Relaxed structures from a DFT study of F at the asymmetric 35.4° grain boundary (1 -4 1)/(-11 -4 5) (Σ27) in L12 Al3Sc

They can include metastable forms and reference structures, such as a clean host or a free molecule. Learned potentials proposed many of the starting structures, and made any amorphous part.

A form of the boundary (Al291F8Sc97), relaxed in r2SCAN:
396
Lattice="13.5538 0 -0.0066 -6.1608 15.6828 -0.0029 2.2629 -3.5653 32.3949" pbc="T T T"
Sc 6.777 0 0
Al 8.004 2.617 0.016
Sc 9.24 5.224 0.026
Al -3.08 7.841 0
Al 4.307 12.342 0.441
Al -0.61 1.883 0.486
Al 0.621 4.495 0.499
Al 1.85 7.106 0.498
Al 3.074 9.723 0.468
Al 5.541 14.957 0.457
Al 4.313 1.164 0.97
Sc 5.55 3.784 0.988
Al 6.777 6.395 0.964
Sc 8.004 9 0.967
Al -4.318 11.623 0.954
Sc -3.077 14.236 0.975
Al 9.237 0.435 1.434
Al 0.611 10.871 1.449
Al 1.842 13.5 1.416
Al 10.473 3.045 1.453
Al -1.835 5.665 1.452
Al -0.612 8.27 1.466
Sc 4.316 7.562 1.928
Al 5.552 10.17 1.926
Sc 6.762 12.791 1.895
Sc 1.843 2.315 1.972
Al 3.099 4.925 1.988
Al -5.544 15.394 1.958
Al 6.784 1.611 2.443
Al 9.245 6.822 2.398
Al -3.061 9.453 2.384
Al -1.839 12.04 2.383
Al -0.61 14.682 2.411
Al 7.995 4.216 2.455
Al 4.298 13.956 2.827
Sc 11.71 0.882 2.864
Al -0.617 3.482 2.922
Sc 0.619 6.076 2.91
Al 1.849 8.692 2.923
Sc 3.081 11.314 2.851
Al 3.068 0.144 3.409
Al 4.343 2.701 3.392
Al 5.599 5.412 3.414
Al 6.769 7.972 3.399
Al 7.984 10.655 3.361
Al -4.347 13.223 3.392
Sc 10.471 4.659 3.834
Al 0.613 12.452 3.816
Sc 1.85 15.087 3.833
Al 9.25 2.035 3.876
Al -1.845 7.219 3.884
Sc -0.629 9.812 3.938
Al 4.361 9.146 4.342
Al 5.528 11.809 4.312
Al 6.747 14.401 4.308
Al 1.787 3.887 4.396
Al 3.11 6.556 4.371
Al 0.584 1.291 4.467
Sc 9.258 8.443 4.692
Al -3.131 11.088 4.709
Sc -1.824 13.642 4.762
Al 5.602 0.581 4.872
Al 8.057 5.855 4.898
Sc 6.771 3.256 4.977
Al 3.051 12.929 5.207
Al 10.487 -0.142 5.287
Al 11.736 2.465 5.304
Al 1.878 10.337 5.285
Al 0.568 7.484 5.397
Al 4.244 4.374 5.467
Al -0.626 5.039 5.451
Al 6.778 9.652 5.676
Sc 3.095 1.745 5.846
Al -4.274 14.848 5.777
Sc 7.822 12.373 5.963
Sc 5.611 6.959 6.067
Al 8.108 1.029 6.239
Al 9.313 3.607 6.232
Al 0.687 13.91 6.238
Al -0.811 11.462 6.252
Al 10.536 6.11 6.416
Al -2.059 8.635 6.431
Al 2.995 8.224 6.525
Sc 4.356 10.858 6.748
Al 0.343 2.979 6.934
Sc 2.121 5.4 6.873
Sc 12.888 -0.183 7.001
Al 9.323 10.23 6.986
Al 4.41 -0.476 7.136
Al 8.427 7.712 7.222
Al 0.323 9.28 7.282
Al -3.223 12.785 7.334
Al 10.533 1.688 7.51
Al 7.6 5.263 7.624
F 6.969 13.359 7.627
Al 1.638 11.671 7.699
F 4.5 12.731 7.744
Al 5.208 4.066 7.836
Sc 3.299 14.539 7.795
Al 6.808 -0.177 8.294
Al 6.857 10.249 8.285
Al 2.609 2.845 8.365
Sc -0.776 6.122 8.402
F 11.477 -0.848 8.539
Sc -0.752 12.912 8.626
Al 10.43 4.344 8.661
Al 1.748 7.541 8.735
Al 4.374 8.801 8.678
Al -2.131 10.463 8.681
Sc 7.878 2.686 8.775
F 0.299 -0.077 8.869
Al 5 1.581 8.903
Sc 2.4 -0.03 9.093
Al 6.659 7.604 9.144
Al 4.193 6.208 9.175
Al 9.105 9.213 9.338
Sc 5.738 12.859 9.381
Al -0.718 3.308 9.592
Al 1.625 4.962 9.676
Al 3.117 11.016 9.813
Sc 0.44 9.77 10.011
Al 10.443 1.821 10.066
Sc 9.105 6.534 10.144
Al -1.985 8.128 10.127
Al 8.137 0.32 10.318
Al 6.644 5.036 10.307
Al -3.265 12.974 10.252
Al 5.371 -0.82 10.429
Al 7.987 11.485 10.526
Sc 4.13 3.728 10.607
Sc 12.935 0.581 10.735
Al 5.526 10.081 10.734
Al 1.691 2.222 10.828
Al 2.928 8.544 10.946
Al 11.577 5.462 11.089
Al 0.416 7.061 11.077
Sc 1.714 13.332 11.059
Al 10.414 -0.875 11.174
Al 9.129 3.948 11.276
Al -0.731 11.903 11.398
Al 6.625 2.466 11.484
Sc -3.153 10.356 11.565
Al 4.103 1.071 11.687
Al 7.902 8.811 11.708
Sc 5.423 7.322 11.754
Al 1.747 -0.518 11.863
Al 2.931 5.896 11.998
Al 6.709 13.678 11.989
Al 4.234 12.191 12.089
Sc 0.47 4.399 12.207
Al 11.633 2.843 12.301
Al 1.765 10.727 12.334
Al -0.735 9.214 12.524
Sc 9.156 1.388 12.59
Al 10.354 7.663 12.631
Al 6.69 -0.145 12.697
Al 7.887 6.154 12.758
Sc -1.978 14.047 12.831
Al 5.421 4.696 12.963
Al -4.406 12.517 12.992
Al 2.939 3.217 13.163
Sc 6.69 11.026 13.155
Al 0.487 1.693 13.3
Al 4.213 9.541 13.284
Al 11.623 0.184 13.465
Sc 1.729 8.049 13.481
Al 9.145 -1.329 13.602
Al -0.75 6.544 13.627
Sc 10.364 5.012 13.733
Al 0.52 12.889 13.752
Al 7.886 3.547 13.92
Al -1.955 11.387 13.959
Sc 5.428 2.052 14.11
Al 9.139 9.85 14.103
Al 6.663 8.353 14.24
Al 2.958 0.548 14.254
Sc 14.065 -0.982 14.429
Al 4.202 6.883 14.415
Al 1.73 5.391 14.605
Al 5.432 13.221 14.555
Sc 2.983 11.709 14.75
Al -0.73 3.885 14.757
Al 10.376 2.38 14.922
Al 0.512 10.221 14.918
Al 7.899 0.881 15.088
Sc -1.958 8.712 15.073
Al 5.433 -0.619 15.228
Al 9.136 7.197 15.21
Sc 6.669 5.711 15.374
Al -3.185 13.559 15.402
Al 4.204 4.224 15.57
Al 7.91 12.047 15.557
Sc 1.738 2.723 15.726
Al 5.436 10.539 15.704
Al 12.826 1.208 15.873
Al 2.974 9.048 15.879
Sc 10.356 -0.301 16.037
Al 0.503 7.555 16.057
Al 11.597 6.053 16.191
Al 1.74 13.894 16.194
Al 9.137 4.551 16.338
Sc -0.716 12.406 16.358
Al 6.666 3.057 16.515
Al -3.186 10.897 16.522
Al 4.204 1.566 16.691
Sc 7.902 9.383 16.669
Al 1.73 0.058 16.838
Al 5.436 7.881 16.825
Al 12.825 -1.454 16.992
Sc 2.971 6.394 17.021
Al 0.504 4.909 17.185
Al 4.207 12.724 17.166
Sc 11.599 3.393 17.322
Al 1.742 11.225 17.307
Al 9.128 1.884 17.476
Al -0.736 9.725 17.473
Sc 6.657 0.396 17.645
Al 10.37 8.22 17.638
Al 4.208 -1.116 17.839
Al 7.91 6.714 17.789
Al 5.438 5.223 17.979
Sc -4.425 13.088 17.965
Al 6.682 11.557 18.141
Al 2.977 3.752 18.155
Al 0.501 2.255 18.292
Sc 4.212 10.053 18.285
Al 11.595 0.719 18.436
Al 1.755 8.558 18.475
Al 9.12 -0.784 18.643
Sc -0.724 7.093 18.662
Al 10.39 5.561 18.767
Al 0.495 13.434 18.793
Sc 7.911 4.057 18.913
Al -1.982 11.921 18.93
Al 5.427 2.564 19.111
Al 9.154 10.412 19.095
Sc 2.951 1.079 19.24
Al 6.701 8.889 19.231
Al 14.046 -0.411 19.403
Al 4.219 7.41 19.432
Sc 11.618 -1.942 19.563
Al 1.753 5.951 19.636
Al 2.95 12.251 19.698
Al -0.714 4.442 19.764
Sc 0.484 10.718 19.804
Al 10.376 2.891 19.87
Al 7.875 1.379 20.061
Al -1.993 9.263 20.094
Sc 9.17 7.707 20.188
Al 5.406 -0.086 20.306
Al 2.931 -1.573 20.405
Al 6.709 6.209 20.397
Al 7.893 12.623 20.531
Sc 4.217 4.783 20.641
Al 1.738 3.295 20.687
Al 5.537 11.034 20.707
Sc 12.794 1.75 20.829
Al 3.015 9.639 20.911
Al 10.371 0.202 20.997
Al 0.511 8.157 21.119
Al -0.774 12.98 21.221
Sc 7.926 -1.226 21.336
Al 9.224 5.044 21.317
Al -1.937 6.644 21.306
Al 6.712 3.561 21.449
Al 7.949 9.883 21.567
Al 4.114 2.025 21.661
Sc -3.295 11.524 21.659
Sc 5.51 8.377 21.787
Al 1.653 0.62 21.868
Al 4.269 12.925 21.965
Al 12.905 -0.868 22.143
Al 2.996 7.069 22.087
Al 1.503 11.786 22.077
Al 11.626 3.977 22.267
Sc 0.536 5.571 22.25
Al -0.802 10.285 22.329
Sc 9.201 2.336 22.383
Al 6.524 1.089 22.582
Al 8.016 7.143 22.719
Al 10.359 8.797 22.803
Sc 3.902 -0.754 23.013
Al 0.535 2.892 23.057
Al 5.447 5.897 23.22
Al 2.981 4.502 23.25
Sc 7.24 12.135 23.301
Al 4.641 10.525 23.492
F 9.342 12.182 23.526
Sc 1.762 9.42 23.62
Al 11.771 1.643 23.714
Al 5.266 3.305 23.717
Al 7.892 4.564 23.659
Al -0.789 7.761 23.734
Sc 10.392 -0.806 23.769
F -1.837 12.954 23.856
Sc 10.417 5.983 23.992
Al 7.032 9.261 24.029
Al 2.783 1.856 24.109
Al 2.832 12.282 24.101
Sc 6.341 -2.433 24.6
Al 4.432 8.039 24.559
F 5.14 -0.625 24.65
Al 8.003 0.435 24.696
F 2.671 -1.254 24.767
Al 2.04 6.842 24.771
Al -0.893 10.417 24.885
Al 12.863 -0.679 25.06
Al 9.318 2.825 25.113
Al 1.214 4.393 25.172
Al 5.23 12.581 25.259
Al 0.317 1.875 25.408
Sc -3.247 12.288 25.393
Sc 7.52 6.706 25.522
Al 9.297 9.126 25.46
Sc 5.285 1.247 25.646
Al 6.645 3.881 25.87
Al 11.7 3.47 25.964
Al -0.896 5.995 25.978
Al 10.452 0.643 26.143
Al 8.954 -1.805 26.156
Al 0.327 8.498 26.162
Al 1.532 11.076 26.156
Sc 4.029 5.146 26.328
Sc 1.818 -0.268 26.431
Sc 6.545 10.36 26.548
Al 13.914 -2.743 26.617
Al 2.862 2.453 26.719
Al 10.266 7.066 26.943
Al 5.396 7.731 26.927
Al 9.073 4.622 26.997
Al 7.763 1.768 27.11
Al -2.096 9.64 27.09
Al -0.847 12.248 27.108
Al 6.589 -0.824 27.188
Sc 2.87 8.849 27.418
Al 1.583 6.25 27.497
Al 4.038 11.524 27.523
Sc 11.464 -1.537 27.632
Al 12.771 1.017 27.686
Sc 0.383 3.662 27.702
Al 9.057 10.814 27.927
Al 6.53 5.549 28.024
Al 7.853 8.218 27.998
Al 2.893 -2.295 28.086
Al 4.112 0.296 28.083
Al 5.279 2.959 28.052
Sc 10.269 2.294 28.456
Al 11.485 4.886 28.511
Al 0.391 10.07 28.518
Sc 7.79 -2.982 28.562
Al 9.027 -0.346 28.579
Sc -0.831 7.446 28.561
Al 13.987 -1.118 29.003
Al 1.656 1.45 29.034
Al 2.872 4.133 28.996
Al 4.042 6.693 28.981
Al 5.297 9.405 29.003
Al 6.572 11.962 28.985
Sc 6.559 0.792 29.544
Al 7.791 3.413 29.472
Sc 9.021 6.029 29.484
Al 10.257 8.624 29.472
Sc -2.069 11.224 29.53
Al 5.342 -1.851 29.567
Al 1.645 7.889 29.939
Al 10.25 -2.577 29.984
Al 11.479 0.065 30.011
Al 12.701 2.653 30.01
Al 0.395 5.284 29.997
Al 2.856 10.494 29.952
Al 15.184 -3.289 30.437
Al 6.541 7.18 30.407
Sc 7.798 9.79 30.423
Sc 2.878 -0.685 30.499
Al 4.088 1.936 30.468
Sc 5.324 4.543 30.467
Al 9.029 1.234 30.946
Al 10.253 3.835 30.929
Al 11.475 6.441 30.943
Al -0.833 9.061 30.942
Al 7.798 -1.394 30.978
Al 0.403 11.67 30.961
Sc 12.717 -2.131 31.42
Al 13.958 0.483 31.441
Sc 1.636 3.105 31.427
Al 2.864 5.71 31.43
Sc 4.09 8.321 31.406
Al 5.327 10.942 31.425
Al 4.099 -2.852 31.937
Al 6.566 2.382 31.927
Al 7.79 4.999 31.896
Al 9.019 7.61 31.896
Al 10.25 10.222 31.908
Al 5.334 -0.237 31.953
Sc 0.4 6.881 32.368
Al 1.636 9.488 32.378

A form of the boundary (Al291F8Sc97), relaxed in r2SCAN:
396
Lattice="13.5538 0 0.0071 -6.1608 15.6828 0.0112 2.0983 -3.5028 32.4038" pbc="T T T"
Sc 9.247 5.239 0.012
Al 4.307 12.335 0.441
Al -0.608 1.892 0.49
Al 0.62 4.508 0.513
Al 1.847 7.113 0.507
Al 3.07 9.716 0.471
Al 5.541 14.958 0.458
Al 4.307 1.158 0.963
Sc 5.553 3.793 0.989
Al 6.777 6.403 0.969
Sc 8.006 8.997 0.965
Al -4.326 11.61 0.956
Sc -3.091 14.216 0.975
Al 9.245 0.437 1.42
Al 10.488 3.063 1.448
Al 0.613 10.87 1.45
Al 1.844 13.487 1.413
Al -1.826 5.682 1.468
Al -0.607 8.265 1.481
Sc 4.314 7.565 1.937
Al 5.555 10.167 1.928
Sc 6.758 12.781 1.887
Sc 1.835 2.319 1.972
Al 3.087 4.939 1.983
Al -5.554 15.388 1.953
Al 6.79 1.603 2.395
Al 8.019 4.236 2.418
Al 9.26 6.836 2.408
Al -3.07 9.444 2.404
Al -1.844 12.024 2.397
Al -0.615 14.629 2.384
Al 4.299 13.952 2.821
Sc 11.703 0.889 2.867
Al -0.611 3.501 2.934
Al 1.849 8.705 2.949
Sc 3.083 11.313 2.854
Sc 0.626 6.105 2.957
Al 3.049 0.114 3.381
Al 4.322 2.722 3.351
Al 5.579 5.424 3.42
Al 6.776 7.981 3.412
Al 7.984 10.645 3.371
Al -4.353 13.201 3.391
Sc 10.485 4.678 3.843
Al 0.617 12.433 3.829
Sc 1.847 15.09 3.807
Al 9.271 2.038 3.866
Al -1.824 7.235 3.94
Sc -0.642 9.815 3.92
Al 4.361 9.163 4.343
Al 5.516 11.813 4.31
Al 6.733 14.397 4.3
Al 0.553 1.291 4.448
Al 1.8 3.917 4.4
Al 3.121 6.545 4.391
Al 5.553 0.526 4.723
Sc 9.276 8.448 4.734
Al -3.118 11.066 4.741
Sc 6.819 3.238 4.801
Sc -1.829 13.587 4.782
Al 8.061 5.868 4.898
Al 3.011 12.932 5.206
Al 10.479 -0.158 5.276
Al 11.747 2.494 5.347
Al 1.804 10.298 5.342
Al -0.595 5.085 5.481
Al 4.302 4.309 5.555
Al 0.514 7.652 5.646
Al 6.764 9.659 5.689
Sc 3.016 1.715 5.751
Al -4.304 14.838 5.759
Sc 7.802 12.378 5.965
Sc 5.602 6.942 6.077
Al 8.085 1.043 6.212
Al 9.3 3.645 6.211
Al 0.646 13.986 6.212
Al 10.544 6.165 6.421
Al -0.711 11.253 6.395
Al 3.02 8.251 6.531
Al -1.892 8.671 6.628
Sc 4.313 10.885 6.743
Al 5.608 1.978 6.922
Sc 2.151 5.423 6.871
Sc 12.862 -0.149 6.984
Al 0.379 3.025 7.012
Al 9.309 10.238 6.996
Al 4.349 -0.446 7.104
Al 8.409 7.755 7.253
Al -3.254 12.801 7.319
Al 10.466 1.707 7.508
F 6.939 13.394 7.621
Al 7.643 5.334 7.659
Al 1.639 11.811 7.66
F 4.478 12.772 7.727
Sc 3.236 14.577 7.814
Al 5.195 4.364 8.016
Al 6.716 -0.132 8.304
Al 2.81 2.85 8.315
Al 6.813 10.293 8.287
Sc -0.822 6.068 8.42
F 11.442 -0.801 8.521
Al 1.614 7.555 8.638
Sc -0.782 12.98 8.585
Al 10.351 4.395 8.66
Al 4.33 8.874 8.693
Sc 7.805 2.742 8.768
Al -2.28 10.608 8.762
F 0.263 -0.043 8.862
Sc 2.355 0.001 9.103
Al 6.593 7.625 9.146
Al 4.008 6.351 9.339
Al 5.082 1.651 9.392
Al 9.016 9.265 9.367
Sc 5.698 12.925 9.37
Al -0.796 3.33 9.607
Al 1.574 4.95 9.643
Sc 0.341 9.851 9.807
Al 3.043 11.075 9.792
Al -2.056 8.181 10.017
Al 10.368 1.85 10.069
Sc 9.042 6.596 10.185
Al 8.02 0.395 10.342
Al -3.318 13.02 10.259
Al 6.596 5.111 10.368
Al 5.3 -0.807 10.47
Al 7.924 11.54 10.535
Sc 12.883 0.629 10.732
Sc 4.056 3.829 10.696
Al 5.463 10.153 10.735
Al 1.648 2.273 10.799
Al 2.813 8.584 10.891
Al 0.354 7.118 11.02
Al 11.517 5.511 11.088
Sc 1.652 13.389 11.062
Al 10.341 -0.81 11.16
Al 9.061 3.998 11.292
Al -0.792 11.929 11.362
Al 6.575 2.556 11.555
Sc -3.229 10.396 11.577
Al 7.833 8.864 11.727
Al 4.03 1.109 11.795
Sc 5.352 7.396 11.777
Al 1.69 -0.471 11.873
Al 2.848 5.966 12.014
Al 6.643 13.736 11.993
Al 4.163 12.249 12.076
Sc 0.411 4.443 12.195
Al 11.573 2.887 12.307
Al 1.674 10.767 12.276
Al -0.784 9.264 12.451
Sc 9.09 1.44 12.613
Al 10.301 7.712 12.619
Al 6.616 -0.09 12.721
Al 7.827 6.215 12.789
Sc -2.046 14.081 12.865
Al 5.363 4.762 13.008
Al -4.473 12.567 12.998
Al 2.868 3.271 13.2
Sc 6.618 11.08 13.152
Al 0.435 1.743 13.301
Al 4.128 9.6 13.259
Al 11.563 0.24 13.468
Sc 1.655 8.102 13.46
Al 9.078 -1.274 13.6
Al -0.809 6.596 13.608
Sc 10.308 5.066 13.735
Al 0.453 12.931 13.743
Al 7.834 3.601 13.962
Al -2.019 11.428 13.957
Al 9.073 9.901 14.106
Sc 5.367 2.106 14.157
Al 6.591 8.409 14.247
Al 2.893 0.591 14.296
Sc 14.001 -0.93 14.435
Al 4.128 6.941 14.417
Al 1.651 5.445 14.61
Al 5.364 13.275 14.555
Sc 2.909 11.762 14.729
Al -0.795 3.934 14.763
Al 10.315 2.435 14.941
Al 0.44 10.271 14.894
Al 7.837 0.934 15.114
Sc -2.022 8.762 15.054
Al 9.075 7.248 15.215
Al 5.369 -0.57 15.254
Sc 6.606 5.764 15.392
Al -3.252 13.606 15.417
Al 4.138 4.277 15.589
Al 7.846 12.101 15.554
Sc 1.673 2.775 15.743
Al 5.364 10.597 15.687
Al 12.76 1.267 15.878
Al 2.902 9.102 15.855
Sc 10.291 -0.243 16.046
Al 0.43 7.605 16.047
Al 7.835 -1.736 16.203
Al -2.023 6.105 16.203
Al 9.078 4.604 16.359
Sc -0.782 12.453 16.36
Al -3.252 10.943 16.528
Al 6.607 3.108 16.551
Al 4.144 1.613 16.718
Sc 7.835 9.435 16.663
Al 5.37 7.933 16.817
Al 1.662 0.109 16.851
Al 12.76 -1.396 16.989
Sc 2.902 6.446 17.014
Al 0.434 4.962 17.191
Al 4.139 12.78 17.152
Al 1.671 11.275 17.292
Sc 11.53 3.448 17.352
Al 9.069 1.939 17.512
Al -0.807 9.774 17.465
Al 10.303 8.276 17.643
Sc 6.599 0.448 17.677
Al 7.857 6.764 17.795
Al 4.144 -1.065 17.851
Al 5.38 5.269 17.989
Sc -4.492 13.14 17.971
Al 6.615 11.619 18.11
Al 2.917 3.801 18.159
Sc 4.141 10.103 18.249
Al 0.435 2.309 18.3
Al 11.527 0.782 18.449
Al 1.674 8.609 18.444
Al 9.055 -0.722 18.663
Sc -0.799 7.144 18.671
Al 10.318 5.614 18.798
Al 0.43 13.484 18.806
Sc 7.854 4.108 18.946
Al -2.054 11.969 18.938
Al 5.38 2.609 19.147
Al 9.074 10.467 19.105
Al 6.64 8.939 19.206
Sc 2.89 1.13 19.254
Al 13.981 -0.357 19.408
Al 4.145 7.448 19.398
Sc 11.554 -1.871 19.541
Al 1.681 5.995 19.617
Al 2.892 12.3 19.685
Al -0.793 4.498 19.786
Sc 0.418 10.77 19.793
Al 10.293 2.946 19.955
Al 7.835 1.443 20.13
Al -2.065 9.323 20.099
Sc 9.097 7.767 20.211
Al 5.345 -0.039 20.33
Al 2.865 -1.526 20.413
Al 6.66 6.244 20.392
Al 7.819 12.681 20.533
Sc 4.156 4.814 20.629
Al 5.479 11.101 20.611
Al 1.675 3.346 20.679
Sc 12.738 1.813 20.829
Al 2.934 9.654 20.851
Al 10.3 0.28 21.044
Al 0.448 8.211 21.114
Al -0.832 13.02 21.246
Sc 7.856 -1.179 21.344
Al -2.008 6.698 21.318
Al 9.154 5.092 21.386
Al 6.696 3.626 21.515
Al 7.86 9.937 21.607
Al 4.045 2.056 21.671
Sc 5.452 8.381 21.71
Sc -3.375 11.581 21.674
Al 1.584 0.67 21.87
Al 4.208 13.017 21.936
Al 2.912 7.099 22.038
Al 12.827 -0.81 22.147
Al 1.488 11.815 22.064
Sc 0.466 5.614 22.221
Al -0.86 10.36 22.337
Al 11.565 4.028 22.389
Al 6.466 1.135 22.613
Sc 9.167 2.358 22.599
Al 7.935 7.259 22.762
Al 10.304 8.88 22.798
Sc 3.811 -0.715 23.036
Al 0.493 2.945 23.038
Al 4.426 10.559 23.014
Al 5.5 5.859 23.067
Al 2.916 4.585 23.26
Sc 7.153 12.209 23.302
F 9.245 12.252 23.544
Al 11.789 1.601 23.644
Sc 1.703 9.468 23.638
Al 5.178 3.336 23.713
Al -0.843 7.815 23.745
Sc 10.291 -0.77 23.821
Al 7.895 4.655 23.768
F -1.934 13.011 23.885
Sc 10.331 6.142 23.986
Al 2.696 1.917 24.119
Al 6.698 9.36 24.091
Al 2.792 12.342 24.102
Al 4.313 7.846 24.39
Sc 6.272 -2.367 24.592
F 5.03 -0.562 24.679
Al 7.869 0.399 24.746
Al 1.865 6.876 24.747
F 2.569 -1.184 24.785
Al -0.957 10.502 24.898
Al 12.762 -0.591 25.087
Al 1.099 4.455 25.153
Al 5.159 12.656 25.302
Al 0.2 1.972 25.41
Al 9.129 9.185 25.394
Sc -3.354 12.359 25.422
Sc 7.357 6.786 25.534
Al 3.9 10.232 25.484
Sc 5.196 1.325 25.663
Al 11.401 3.539 25.778
Al 6.489 3.959 25.874
Al 10.22 0.957 26.01
Al -1.035 6.045 25.985
Al 8.862 -1.776 26.194
Al 0.208 8.565 26.195
Al 1.423 11.167 26.194
Sc 3.906 5.267 26.329
Sc 1.706 -0.168 26.441
Al 13.812 -2.628 26.647
Al 2.744 2.551 26.717
Sc 6.492 10.495 26.655
Al 8.994 4.558 26.76
Al 10.103 7.125 26.925
Al 5.207 7.901 26.851
Al 7.705 1.912 27.064
Al -2.238 9.716 27.059
Al -0.971 12.368 27.129
Al 6.497 -0.722 27.2
Al 1.448 6.342 27.508
Sc 11.337 -1.377 27.624
Sc 2.69 8.971 27.605
Al 12.626 1.144 27.665
Sc 0.233 3.762 27.672
Al 3.955 11.684 27.683
Al 6.388 5.665 28.015
Al 7.708 8.293 28.006
Al 8.955 10.919 27.958
Al 2.775 -2.187 28.106
Al 3.992 0.397 28.096
Al 5.147 3.047 28.063
Sc 10.15 2.395 28.486
Al 11.332 4.975 28.466
Al 0.237 10.172 28.539
Sc 7.661 -2.88 28.599
Al 8.891 -0.223 28.577
Sc -0.977 7.532 28.562
Al 13.861 -0.992 29.014
Al 1.524 1.564 29.035
Al 2.733 4.228 28.994
Al 3.929 6.786 28.986
Al 6.459 12.096 29.025
Al 5.186 9.488 29.055
Sc 8.882 6.105 29.449
Al 7.659 3.505 29.457
Al 10.119 8.709 29.472
Sc -2.195 11.321 29.538
Al 5.21 -1.743 29.585
Sc 6.426 0.897 29.552
Al 10.123 -2.419 30.022
Al 11.352 0.186 30.009
Al 12.579 2.766 30.001
Al 0.249 5.374 29.997
Al 1.489 7.974 29.988
Al 2.719 10.607 30.011
Al 6.421 7.27 30.423
Sc 7.673 9.891 30.433
Al 15.063 -3.178 30.453
Sc 2.751 -0.571 30.519
Al 3.953 2.043 30.478
Sc 5.194 4.645 30.468
Al 10.115 3.945 30.925
Al 11.334 6.528 30.937
Al 7.665 -1.277 30.993
Al 8.895 1.339 30.956
Al -0.98 9.147 30.958
Al 0.263 11.773 30.986
Sc 12.599 -2.007 31.431
Sc 1.502 3.213 31.441
Al 2.731 5.807 31.437
Sc 3.956 8.417 31.417
Al 5.201 11.052 31.443
Al 13.834 0.6 31.45
Al 3.968 -2.749 31.948
Al 6.438 2.494 31.935
Al 7.661 5.097 31.899
Al 8.888 7.702 31.893
Al 10.116 10.318 31.916
Al 5.201 -0.126 31.965
Sc 8.875 -3.503 32.404
Al 10.107 -0.871 32.405
Al -0.982 4.339 32.404
Sc 0.262 6.971 32.394
Al 1.5 9.578 32.405
